Relaxed structures from a DFT study of interstitial H near the interface of nitrided SiO2 on the polar faces of 4H-SiC

They can include metastable forms and reference structures, such as a clean host or a free molecule. Learned potentials proposed many of the starting structures, and made any amorphous part.

A periodic cell (C83H4N13O62Si122, charge +1), relaxed in r2SCAN:
284
Lattice="11.0972 0 0 -0.4268 11.089 0 -0.4669 -0.38 26.8402" pbc="T T T"
C 7.97 0.699 0.535
C 2.014 2.059 0.705
C 3.246 7.301 0.69
C 10.115 2.939 0.784
C 1.194 5.054 0.847
C 6.334 6.513 0.755
C 0.215 7.961 0.756
N 5.391 9.568 0.849
N 4.992 1.379 0.913
N 8.366 8.786 0.876
N 2.436 10.249 0.937
N 10.53 10.972 0.885
N 7.081 3.609 0.96
N 4.179 4.287 0.96
N 9.241 5.829 0.987
Si 7.089 10.011 1.25
Si 9.709 1.136 1.304
Si 6.668 1.903 1.346
Si 5.019 7.858 1.254
Si 10.019 9.31 1.295
Si 1.562 0.33 1.362
Si 3.746 2.588 1.36
Si 0.748 3.324 1.423
Si 8.759 4.133 1.425
Si 5.83 4.775 1.437
Si 2.929 5.505 1.414
Si 8.037 7.079 1.411
Si 2.005 8.579 1.387
Si 4.133 10.765 1.36
Si -0.181 6.23 1.479
C 1.565 0.381 3.243
C 9.671 1.135 3.203
C 6.698 1.858 3.233
C 3.701 2.594 3.25
C 4.976 7.772 3.173
C 1.982 8.502 3.247
C 10.118 9.237 3.199
C 7.116 10.029 3.173
C 4.131 10.736 3.241
C 0.732 3.335 3.283
C 8.82 4.091 3.287
C 5.843 4.828 3.295
C 2.867 5.568 3.276
C -0.13 6.288 3.314
C 7.971 7.058 3.274
Si 8.822 10.49 3.842
Si 6.266 0.144 3.875
Si 3.276 0.873 3.89
Si 0.287 1.607 3.884
Si 8.394 2.355 3.885
Si 5.415 3.09 3.897
Si 2.441 3.83 3.908
Si 10.534 4.559 3.923
Si 7.544 5.328 3.92
Si 4.571 6.064 3.898
Si 1.581 6.785 3.913
Si 9.677 7.54 3.908
Si 6.686 8.298 3.852
Si 3.708 9.011 3.869
Si 0.708 9.747 3.882
C 8.826 10.482 5.743
C 6.265 0.141 5.772
C 3.279 0.876 5.779
C 0.289 1.61 5.769
C 8.401 2.354 5.774
C 5.421 3.095 5.781
C 2.437 3.838 5.786
C 10.537 4.572 5.795
C 7.546 5.326 5.795
C 4.568 6.066 5.781
C 1.577 6.793 5.793
C 9.678 7.54 5.786
C 6.682 8.284 5.757
C 3.702 9.007 5.767
C 0.715 9.74 5.769
Si 1.571 0.375 6.397
Si 9.679 1.113 6.39
Si 6.696 1.863 6.412
Si 3.717 2.603 6.408
Si 0.725 3.338 6.405
Si 8.822 4.086 6.404
Si 5.84 4.826 6.417
Si 2.866 5.565 6.413
Si -0.139 6.306 6.41
Si 7.967 7.052 6.414
Si 4.984 7.786 6.414
Si 1.998 8.516 6.42
Si 10.106 9.261 6.41
Si 7.117 10.001 6.4
Si 4.132 10.733 6.41
C 1.574 0.37 8.273
C 9.68 1.109 8.266
C 6.696 1.867 8.298
C 3.723 2.608 8.283
C 0.727 3.341 8.281
C 8.818 4.093 8.273
C 5.838 4.826 8.302
C 2.868 5.567 8.288
C -0.143 6.313 8.282
C 7.971 7.05 8.303
C 4.983 7.782 8.302
C 1.996 8.516 8.313
C 10.109 9.265 8.299
C 7.117 9.999 8.291
C 4.13 10.732 8.303
Si -0.126 -0.1 8.932
Si 7.976 0.634 8.93
Si 4.988 1.372 8.936
Si 2.025 2.085 8.886
Si 10.084 2.843 8.864
Si 7.121 3.598 8.932
Si 4.135 4.332 8.945
Si 1.154 5.1 8.888
Si 9.258 5.81 8.93
Si 6.262 6.551 8.941
Si 0.282 8.027 8.949
Si 8.402 8.777 8.936
Si 5.411 9.5 8.942
Si 3.279 7.284 8.954
Si 2.42 10.241 8.951
C 2.036 2.075 10.745
C 10.078 2.842 10.712
C 1.157 5.113 10.748
C -0.118 -0.09 10.835
C 7.979 0.64 10.826
C 4.984 1.373 10.829
C 7.129 3.604 10.825
C 9.263 5.808 10.829
C 6.266 6.551 10.834
C 8.405 8.786 10.828
C 5.405 9.491 10.841
C 4.138 4.335 10.852
C 3.271 7.277 10.858
C 0.271 8.025 10.855
C 2.415 10.237 10.86
Si 0.724 3.341 11.153
Si 9.7 1.151 11.436
Si 6.691 1.88 11.441
Si 8.857 4.071 11.437
Si 7.98 7.054 11.436
Si 1.581 0.402 11.501
Si 3.696 2.607 11.463
Si 5.856 4.829 11.478
Si 2.837 5.547 11.49
Si -0.129 6.283 11.488
Si 4.977 7.759 11.492
Si 1.976 8.503 11.486
Si 10.109 9.288 11.475
Si 7.11 10.006 11.454
Si 4.131 10.734 11.461
C 0.727 3.337 12.877
C 9.717 1.179 13.334
C 6.676 1.892 13.31
C 7.989 7.065 13.301
C 7.102 10.017 13.341
C 3.681 2.619 13.372
C 8.894 4.059 13.356
C 5.896 4.84 13.392
C 2.819 5.512 13.429
C -0.135 6.261 13.442
C 4.96 7.732 13.414
C 1.96 8.496 13.37
C 10.103 9.32 13.384
C 4.129 10.722 13.352
C 1.584 0.425 13.492
Si 6.247 0.169 13.949
Si 0.35 1.847 13.902
Si 8.399 2.367 13.926
Si 2.205 3.744 13.893
Si -0.381 4.391 13.903
Si 7.653 5.338 13.925
Si 3.676 8.994 13.929
Si 8.796 10.562 13.946
Si 3.326 0.897 14.01
Si 5.415 3.137 13.991
Si 9.668 7.591 13.955
Si 6.69 8.272 13.973
Si 4.546 5.973 14.057
Si 1.562 6.744 14.08
Si 0.707 9.754 14.069
C 0.728 3.308 15.198
O 7.942 5.459 15.542
H 6.703 8.265 15.454
O 3.632 0.979 15.637
O 8.383 2.202 15.567
O 3.48 8.963 15.554
O 8.548 10.747 15.583
N 6.294 0.419 15.695
O 4.556 5.697 15.701
N 9.496 7.782 15.669
N 5.37 3.115 15.755
N 0.722 9.443 15.82
N 1.633 6.816 15.861
Si 7.918 0.764 16.194
Si 5.051 1.476 16.298
H 0.712 3.282 16.288
Si 2.125 8.462 16.292
Si 8.986 6.322 16.428
Si 5.013 4.51 16.734
O 10.362 5.451 16.69
Si -0.634 8.784 16.697
Si 0.609 6.271 17.164
O 6.126 5.177 17.726
O 0.022 7.694 17.726
O 7.916 0.88 17.776
O 3.913 3.951 17.834
O 8.244 6.758 17.768
O 2.577 8.466 17.823
O 9.733 9.691 17.825
O 4.901 1.532 17.918
Si 6.885 6.353 18.527
O 1.162 5.669 18.592
O 5.978 7.689 18.682
O 0.302 0.641 18.798
Si 3.997 2.612 18.755
O 2.517 2.015 18.993
Si 10.009 10.48 19.2
Si 7.631 0.406 19.281
O 6.044 10.354 19.345
Si 2.479 8.877 19.363
O 2.1 10.447 19.424
Si 1.723 0.758 19.573
Si 5.548 8.844 19.732
O 9.02 -0.201 19.802
O 7.44 5.831 19.953
Si 0.695 6.397 19.997
O 3.961 8.777 19.989
O 7.421 1.761 20.14
O 10.157 6.241 20.14
O 1.445 7.851 20.097
O 4.637 2.844 20.219
O -0.383 9.803 20.538
Si 8.814 5.544 20.756
O 8.947 3.919 20.887
O 6.23 8.437 21.14
O 1.369 0.887 21.169
Si 7.938 2.727 21.343
O 1.231 5.646 21.349
Si 5.154 2.632 21.727
Si 0.185 10.674 21.803
O 6.569 3.402 21.917
O 5.46 1.083 22.126
O 7.55 10.456 22.149
O 8.585 6.164 22.236
O 8.672 1.848 22.499
Si 6.576 9.225 22.486
O 10.503 0.002 22.772
O 4.028 3.124 22.77
O 1.253 9.911 22.766
Si 1.356 5.774 22.935
Si 8.956 0.329 22.99
O 5.262 9.807 23.226
O 2.384 6.936 23.407
Si 5.267 0.251 23.497
O 1.87 4.381 23.531
Si 7.723 6.661 23.483
O 7.313 8.203 23.465
O 6.407 5.738 23.683
O -0.037 6.118 23.705
O 3.7 0.28 23.81
Si 3.21 3.653 24.039
Si 2.033 10.399 24.102
O 8.606 0.002 24.559
Si 3.011 7.573 24.739
O 6.118 0.854 24.761
O 4.196 4.692 24.804
O 8.678 6.621 24.797
O 4.585 7.304 24.808
Si 5.315 5.848 24.857
O 2.607 9.103 24.867
Si 10.101 5.968 24.975
O 1.505 0.136 25.103
O 2.642 2.544 25.07
O -0.059 2.159 25.194
O 8.244 2.352 25.335
O 9.936 4.439 25.401
Si 7.576 0.846 25.498
Si 1.419 1.652 25.671
Si 9.71 2.87 25.806
H 0.876 6.953 25.982
O 2.349 6.819 26.078
O -0.151 7.092 26.068
O 6.173 5.842 26.216
H 0.76 4.639 26.596

A periodic cell (C83H4N13O62Si122, charge -1), relaxed in r2SCAN:
284
Lattice="11.0972 0 0 -0.4268 11.089 0 -0.4669 -0.38 26.8402" pbc="T T T"
C 7.976 0.715 0.576
C 2.021 2.091 0.727
C 6.315 6.58 0.734
C 3.283 7.334 0.726
C 10.117 2.964 0.794
C 0.243 8.125 0.844
N 5.002 1.422 0.936
C 1.197 5.12 0.851
N 8.385 8.836 0.919
N 5.404 9.608 0.894
N 10.544 11.03 0.941
N 7.093 3.655 0.96
N 4.181 4.326 0.978
N 9.253 5.885 0.978
N 2.453 10.306 0.975
Si 9.726 1.168 1.336
Si 5.009 7.903 1.317
Si 7.109 10.036 1.289
Si 1.573 0.366 1.392
Si 6.678 1.947 1.353
Si 3.75 2.632 1.365
Si 0.752 3.391 1.408
Si 8.787 4.2 1.407
Si 5.834 4.826 1.415
Si 2.924 5.565 1.427
Si -0.141 6.4 1.403
Si 8.048 7.126 1.38
Si 1.945 8.602 1.357
Si 10.088 9.328 1.352
Si 4.131 10.8 1.381
C 9.671 1.185 3.238
C 6.707 1.909 3.249
C 4.991 7.824 3.228
C 7.122 10.076 3.216
C 1.573 0.426 3.279
C 3.706 2.638 3.266
C 0.737 3.383 3.285
C 8.829 4.141 3.287
C 5.851 4.881 3.292
C 2.872 5.609 3.301
C -0.126 6.344 3.301
C 7.972 7.103 3.272
C 2.018 8.556 3.272
C 10.095 9.318 3.275
C 4.143 10.784 3.272
Si 6.272 0.191 3.888
Si 3.283 0.916 3.901
Si 0.292 1.656 3.889
Si 8.403 2.411 3.888
Si 5.42 3.142 3.892
Si 2.443 3.877 3.908
Si 10.545 4.627 3.902
Si 7.554 5.38 3.908
Si 4.574 6.11 3.903
Si 1.581 6.843 3.903
Si 9.688 7.593 3.901
Si 6.699 8.341 3.869
Si 3.709 9.057 3.889
Si 0.716 9.781 3.892
Si 8.825 10.541 3.88
C 6.271 0.188 5.794
C 3.286 0.919 5.8
C 0.292 1.655 5.786
C 8.405 2.403 5.788
C 5.426 3.142 5.789
C 2.439 3.878 5.799
C 10.542 4.616 5.797
C 7.551 5.371 5.799
C 4.574 6.108 5.798
C 1.581 6.836 5.804
C 9.681 7.582 5.799
C 6.693 8.328 5.783
C 3.714 9.053 5.798
C 0.723 9.783 5.794
C 8.822 10.535 5.785
Si 1.574 0.417 6.4
Si 9.681 1.161 6.399
Si 6.701 1.909 6.414
Si 3.721 2.647 6.408
Si 0.726 3.383 6.403
Si 8.829 4.133 6.399
Si 5.847 4.87 6.415
Si 2.868 5.609 6.41
Si -0.134 6.35 6.404
Si 7.975 7.094 6.415
Si 4.992 7.829 6.42
Si 2.004 8.558 6.423
Si 10.109 9.304 6.412
Si 7.12 10.046 6.414
Si 4.138 10.777 6.419
C 1.577 0.411 8.285
C 9.682 1.152 8.282
C 6.7 1.908 8.311
C 3.727 2.647 8.292
C 0.729 3.382 8.291
C 8.822 4.133 8.28
C 5.843 4.864 8.311
C 2.872 5.605 8.296
C -0.139 6.352 8.289
C 7.975 7.087 8.316
C 4.988 7.819 8.317
C 2.001 8.554 8.327
C 10.112 9.304 8.312
C 7.118 10.038 8.312
C 4.134 10.772 8.32
Si -0.124 -0.061 8.933
Si 7.98 0.673 8.935
Si 4.992 1.411 8.939
Si 2.028 2.124 8.886
Si 10.087 2.884 8.868
Si 7.126 3.637 8.934
Si 4.139 4.37 8.943
Si 1.157 5.138 8.886
Si 9.262 5.848 8.93
Si 6.266 6.588 8.943
Si 0.285 8.065 8.947
Si 8.405 8.814 8.939
Si 5.413 9.537 8.949
Si 3.282 7.322 8.954
Si 2.423 10.28 8.952
C 10.079 2.877 10.721
C -0.117 -0.055 10.842
C 7.981 0.673 10.837
C 4.987 1.407 10.838
C 2.038 2.11 10.751
C 7.132 3.637 10.835
C 1.158 5.146 10.751
C 9.264 5.839 10.836
C 6.267 6.582 10.843
C 8.408 8.818 10.835
C 4.141 4.367 10.856
C 3.273 7.31 10.864
C 0.273 8.058 10.86
C 5.406 9.522 10.853
C 2.417 10.272 10.866
Si 0.725 3.375 11.153
Si 9.702 1.185 11.441
Si 6.694 1.912 11.445
Si 8.859 4.102 11.442
Si 7.982 7.086 11.435
Si 1.582 0.436 11.499
Si 3.697 2.639 11.462
Si 5.857 4.859 11.48
Si 2.838 5.579 11.483
Si -0.128 6.316 11.482
Si 4.979 7.788 11.496
Si 1.978 8.538 11.482
Si 10.112 9.321 11.471
Si 7.113 10.037 11.456
Si 4.133 10.766 11.462
C 0.726 3.365 12.879
C 9.718 1.208 13.345
C 6.679 1.917 13.318
C 7.99 7.093 13.3
C 7.105 10.042 13.345
C 3.679 2.646 13.374
C 8.893 4.083 13.369
C 5.893 4.863 13.4
C 2.816 5.539 13.419
C -0.134 6.291 13.436
C 4.96 7.755 13.424
C 1.963 8.529 13.367
C 10.107 9.351 13.381
C 4.131 10.749 13.353
C 1.584 0.454 13.495
Si 6.25 0.191 13.946
Si 0.352 1.876 13.904
Si 8.398 2.39 13.944
Si 2.206 3.774 13.891
Si -0.38 4.421 13.905
Si 7.65 5.366 13.921
Si 9.671 7.621 13.944
Si 3.679 9.021 13.928
Si 8.8 10.587 13.947
Si 3.325 0.921 14.008
Si 5.413 3.154 13.992
Si 6.693 8.297 13.975
Si 4.536 5.99 14.061
Si 1.564 6.777 14.06
Si 0.71 9.783 14.068
C 0.733 3.339 15.2
O 7.932 5.495 15.535
H 6.709 8.29 15.456
O 3.625 0.986 15.637
O 8.375 2.207 15.588
O 3.483 8.989 15.553
O 8.553 10.759 15.586
N 6.294 0.423 15.693
O 4.504 5.676 15.699
N 9.5 7.82 15.653
N 5.358 3.11 15.753
N 1.635 6.846 15.831
N 0.728 9.471 15.819
Si 7.914 0.761 16.208
Si 5.048 1.472 16.297
H 0.721 3.314 16.29
Si 2.128 8.484 16.288
Si 8.979 6.366 16.408
O 10.348 5.478 16.646
Si 4.989 4.494 16.73
Si -0.627 8.804 16.693
Si 0.608 6.283 17.115
O 6.136 5.171 17.652
O 8.226 6.829 17.729
O 0.027 7.696 17.702
O 7.904 0.827 17.791
O 2.583 8.475 17.816
O 9.748 9.696 17.832
O 4.909 1.505 17.915
O 3.934 3.921 17.868
O 1.196 5.635 18.49
Si 6.915 6.296 18.499
O 0.326 0.615 18.824
Si 4.021 2.573 18.787
O 5.989 7.599 18.758
O 2.541 1.973 19.027
Si 10.033 10.454 19.227
Si 7.639 0.346 19.305
Si 2.482 8.834 19.374
O 6.073 10.272 19.373
O 2.113 10.407 19.462
Si 1.74 0.721 19.618
O 9.039 -0.237 19.818
O 7.548 5.586 19.786
Si 5.561 8.771 19.79
Si 0.771 6.284 19.949
O 3.965 8.721 19.992
O 10.239 6.098 20.136
O 1.445 7.781 20.056
O 7.435 1.703 20.156
O 4.681 2.763 20.24
O -0.36 9.768 20.553
Si 8.859 5.438 20.73
O 8.992 3.824 20.976
O 1.368 0.848 21.204
O 1.462 5.474 21.168
O 6.211 8.354 21.2
Si 7.963 2.636 21.391
Si 5.183 2.523 21.759
Si 0.2 10.62 21.845
O 6.591 3.304 21.949
O 8.4 6.232 22.043
O 5.477 0.969 22.145
O 7.608 10.294 22.183
O 8.662 1.715 22.523
Si 6.586 9.109 22.566
O 10.514 -0.076 22.814
O 4.056 2.98 22.793
Si 1.283 5.538 22.776
O 1.274 9.857 22.778
Si 8.959 0.207 23.041
O -0.299 5.506 23.106
O 5.293 9.736 23.283
O 1.918 4.228 23.438
Si 7.655 6.516 23.428
O 2.041 6.806 23.425
Si 5.269 0.165 23.543
O 6.346 5.593 23.637
O 7.26 8.068 23.558
O 3.707 0.147 23.859
Si 3.225 3.539 24.048
Si 2.028 10.273 24.162
O 4.402 7.148 24.355
O 8.574 -0.106 24.597
Si 10.177 5.705 24.607
O 8.687 6.282 24.612
Si 2.835 7.381 24.712
O 6.11 0.794 24.795
O 4.221 4.539 24.829
Si 5.216 5.814 24.77
O 2.521 8.94 24.891
O 2.624 2.44 25.064
O 1.531 0.035 25.164
O -0.093 1.95 25.226
O 8.245 2.259 25.341
O 10 4.256 25.29
O 0.088 6.705 25.303
Si 7.569 0.778 25.538
Si 1.413 1.561 25.703
Si 9.721 2.773 25.798
O 6.02 6.05 26.149
O 2.668 6.64 26.15
H -0.104 7.238 26.188
H 0.773 4.771 26.6

A periodic cell (C83H4N13O62Si122, net moment 1 μB), relaxed in r2SCAN:
284
Lattice="11.0972 0 0 -0.4268 11.089 0 -0.4669 -0.38 26.8402" pbc="T T T"
C 7.973 0.709 0.576
C 2.024 2.085 0.725
C 6.321 6.579 0.73
C 3.291 7.333 0.724
C 10.116 2.955 0.797
C 1.206 5.1 0.842
N 5.005 1.421 0.933
N 8.389 8.838 0.915
N 5.407 9.605 0.89
N 10.538 11.031 0.937
N 7.094 3.652 0.956
N 4.183 4.324 0.975
N 9.255 5.877 0.965
C 0.249 8.141 0.992
N 2.462 10.307 0.973
Si 9.715 1.172 1.342
Si 5.021 7.9 1.322
Si 7.102 10.041 1.293
Si 1.578 0.368 1.399
Si 6.679 1.945 1.355
Si 3.753 2.629 1.368
Si 0.755 3.374 1.414
Si 8.781 4.187 1.409
Si 5.837 4.823 1.415
Si 2.932 5.556 1.43
Si -0.147 6.339 1.391
Si 8.05 7.119 1.386
Si 2.017 8.623 1.39
Si 10.039 9.377 1.386
Si 4.146 10.806 1.384
C 9.673 1.18 3.238
C 6.71 1.906 3.247
C 4.995 7.821 3.227
C 7.125 10.071 3.214
C 1.576 0.422 3.277
C 3.709 2.635 3.264
C 0.74 3.377 3.284
C 8.831 4.138 3.283
C 5.854 4.879 3.288
C 2.876 5.605 3.298
C -0.119 6.341 3.287
C 7.977 7.099 3.268
C 2.019 8.552 3.281
C 10.105 9.309 3.281
C 4.147 10.782 3.27
Si 6.276 0.19 3.894
Si 3.288 0.915 3.907
Si 0.294 1.653 3.896
Si 8.404 2.408 3.893
Si 5.423 3.139 3.896
Si 2.447 3.872 3.913
Si 10.547 4.617 3.905
Si 7.556 5.374 3.913
Si 4.579 6.105 3.908
Si 1.587 6.832 3.91
Si 9.689 7.581 3.907
Si 6.702 8.337 3.875
Si 3.723 9.056 3.9
Si 0.723 9.784 3.906
Si 8.822 10.543 3.89
C 6.275 0.184 5.794
C 3.289 0.916 5.799
C 0.296 1.651 5.786
C 8.409 2.399 5.787
C 5.429 3.138 5.787
C 2.443 3.875 5.798
C 10.546 4.614 5.793
C 7.555 5.367 5.798
C 4.577 6.104 5.796
C 1.584 6.832 5.802
C 9.685 7.576 5.796
C 6.697 8.323 5.782
C 3.717 9.05 5.798
C 0.726 9.78 5.796
C 8.828 10.529 5.784
Si 1.579 0.415 6.408
Si 9.685 1.159 6.405
Si 6.705 1.906 6.42
Si 3.725 2.644 6.413
Si 0.731 3.38 6.407
Si 8.832 4.13 6.404
Si 5.85 4.866 6.42
Si 2.872 5.604 6.415
Si -0.13 6.345 6.411
Si 7.978 7.089 6.421
Si 4.996 7.823 6.426
Si 2.008 8.553 6.431
Si 10.113 9.299 6.419
Si 7.123 10.041 6.42
Si 4.141 10.775 6.426
C 1.581 0.407 8.286
C 9.686 1.148 8.282
C 6.704 1.904 8.31
C 3.731 2.644 8.292
C 0.732 3.378 8.29
C 8.826 4.13 8.279
C 5.847 4.861 8.311
C 2.876 5.602 8.296
C -0.136 6.348 8.289
C 7.979 7.083 8.315
C 4.992 7.815 8.317
C 2.004 8.55 8.327
C 10.115 9.299 8.312
C 7.122 10.034 8.312
C 4.138 10.769 8.32
Si -0.121 -0.064 8.938
Si 7.983 0.669 8.94
Si 4.995 1.408 8.944
Si 2.031 2.121 8.89
Si 10.09 2.88 8.871
Si 7.13 3.633 8.938
Si 4.142 4.366 8.948
Si 1.161 5.135 8.891
Si 9.266 5.844 8.935
Si 6.27 6.584 8.948
Si 8.408 8.81 8.944
Si 3.286 7.318 8.959
Si 0.289 8.061 8.953
Si 5.416 9.533 8.954
Si 2.427 10.276 8.958
C 10.082 2.873 10.721
C -0.114 -0.058 10.843
C 7.985 0.67 10.838
C 4.99 1.404 10.839
C 2.041 2.107 10.751
C 7.136 3.634 10.835
C 1.162 5.142 10.752
C 9.268 5.836 10.837
C 6.271 6.579 10.844
C 8.411 8.815 10.836
C 4.144 4.364 10.857
C 3.277 7.307 10.866
C 0.277 8.055 10.861
C 5.41 9.519 10.853
C 2.42 10.268 10.867
Si 0.728 3.372 11.157
Si 9.705 1.181 11.444
Si 6.698 1.909 11.449
Si 8.862 4.099 11.446
Si 7.986 7.083 11.439
Si 1.586 0.433 11.504
Si 3.7 2.636 11.466
Si 5.86 4.856 11.484
Si 2.842 5.576 11.488
Si -0.124 6.312 11.488
Si 4.982 7.785 11.499
Si 1.982 8.535 11.487
Si 10.115 9.318 11.476
Si 7.117 10.034 11.46
Si 4.137 10.763 11.466
C 0.729 3.362 12.882
C 9.722 1.204 13.346
C 6.682 1.914 13.319
C 7.994 7.09 13.302
C 7.108 10.039 13.347
C 3.682 2.642 13.375
C 8.897 4.08 13.369
C 5.897 4.86 13.401
C 2.819 5.536 13.421
C -0.13 6.287 13.439
C 4.964 7.752 13.424
C 1.966 8.525 13.369
C 10.11 9.347 13.383
C 4.134 10.746 13.354
C 1.587 0.451 13.495
Si 0.355 1.873 13.907
Si 8.402 2.388 13.945
Si 2.209 3.771 13.894
Si -0.377 4.418 13.908
Si 7.655 5.362 13.924
Si 9.675 7.618 13.948
Si 3.683 9.019 13.931
Si 6.253 0.188 13.95
Si 3.328 0.918 14.011
Si 5.416 3.151 13.994
Si 6.696 8.294 13.978
Si 8.803 10.584 13.95
Si 4.54 5.988 14.062
Si 1.567 6.774 14.065
Si 0.713 9.78 14.07
C 0.736 3.335 15.203
O 7.94 5.489 15.537
H 6.712 8.286 15.459
O 3.627 0.983 15.638
O 8.379 2.207 15.588
O 3.487 8.987 15.555
O 8.556 10.758 15.588
N 6.297 0.422 15.697
O 4.51 5.677 15.7
N 9.505 7.814 15.657
N 5.36 3.108 15.754
N 1.64 6.844 15.837
N 0.731 9.468 15.821
Si 7.918 0.762 16.209
Si 5.049 1.471 16.299
H 0.722 3.31 16.292
Si 2.132 8.484 16.29
Si 8.987 6.358 16.411
Si 4.99 4.493 16.729
O 10.357 5.472 16.653
Si -0.623 8.801 16.695
Si 0.614 6.281 17.122
O 6.137 5.165 17.655
O 8.236 6.817 17.735
O 0.03 7.694 17.708
O 7.912 0.834 17.792
O 2.583 8.481 17.818
O 9.75 9.695 17.833
O 4.906 1.507 17.918
O 3.929 3.925 17.863
O 1.199 5.64 18.506
Si 6.913 6.297 18.492
O 5.988 7.605 18.738
O 0.326 0.617 18.833
Si 4.018 2.58 18.783
O 2.54 1.982 19.041
Si 10.032 10.454 19.226
Si 7.643 0.349 19.302
Si 2.485 8.843 19.374
O 6.073 10.279 19.369
O 2.116 10.415 19.472
Si 1.74 0.726 19.623
O 9.039 -0.239 19.822
O 7.533 5.602 19.798
Si 5.561 8.774 19.771
Si 0.768 6.303 19.953
O 3.968 8.725 19.992
O 10.236 6.109 20.145
O 1.448 7.794 20.066
O 7.438 1.703 20.161
O 4.683 2.783 20.236
O -0.363 9.765 20.554
Si 8.853 5.444 20.719
O 8.994 3.832 20.974
O 1.365 0.847 21.213
O 1.445 5.51 21.201
O 6.217 8.352 21.181
Si 7.966 2.64 21.387
Si 5.186 2.542 21.75
Si 0.195 10.617 21.841
O 6.597 3.313 21.951
O 5.477 0.987 22.14
O 8.414 6.228 22.051
O 7.585 10.311 22.184
O 8.668 1.725 22.529
Si 6.566 9.119 22.543
O 10.508 -0.091 22.818
O 4.057 3.004 22.789
Si 1.278 5.567 22.801
O 1.264 9.852 22.788
Si 8.954 0.211 23.034
O -0.3 5.534 23.166
O 5.263 9.736 23.254
Si 7.633 6.531 23.405
Si 5.263 0.171 23.524
O 1.93 4.271 23.468
O 1.963 6.855 23.495
O 7.235 8.078 23.545
O 6.346 5.585 23.633
O 3.699 0.177 23.843
Si 3.231 3.546 24.05
Si 2.036 10.292 24.15
O 4.401 7.132 24.335
O 8.578 -0.113 24.597
Si 10.104 5.664 24.622
O 8.662 6.327 24.612
Si 2.859 7.413 24.717
O 6.104 0.773 24.792
Si 5.221 5.803 24.768
O 4.229 4.531 24.853
O 2.549 8.972 24.898
O 2.616 2.446 25.058
O 1.532 0.032 25.169
O -0.094 1.948 25.227
O 8.231 2.244 25.348
O 9.962 4.233 25.3
Si 7.56 0.759 25.532
O -0.047 6.631 25.518
H -0.356 7.537 25.606
Si 1.415 1.56 25.699
Si 9.707 2.74 25.805
O 6.021 6.069 26.145
O 2.643 6.674 26.149
H 0.792 4.725 26.593
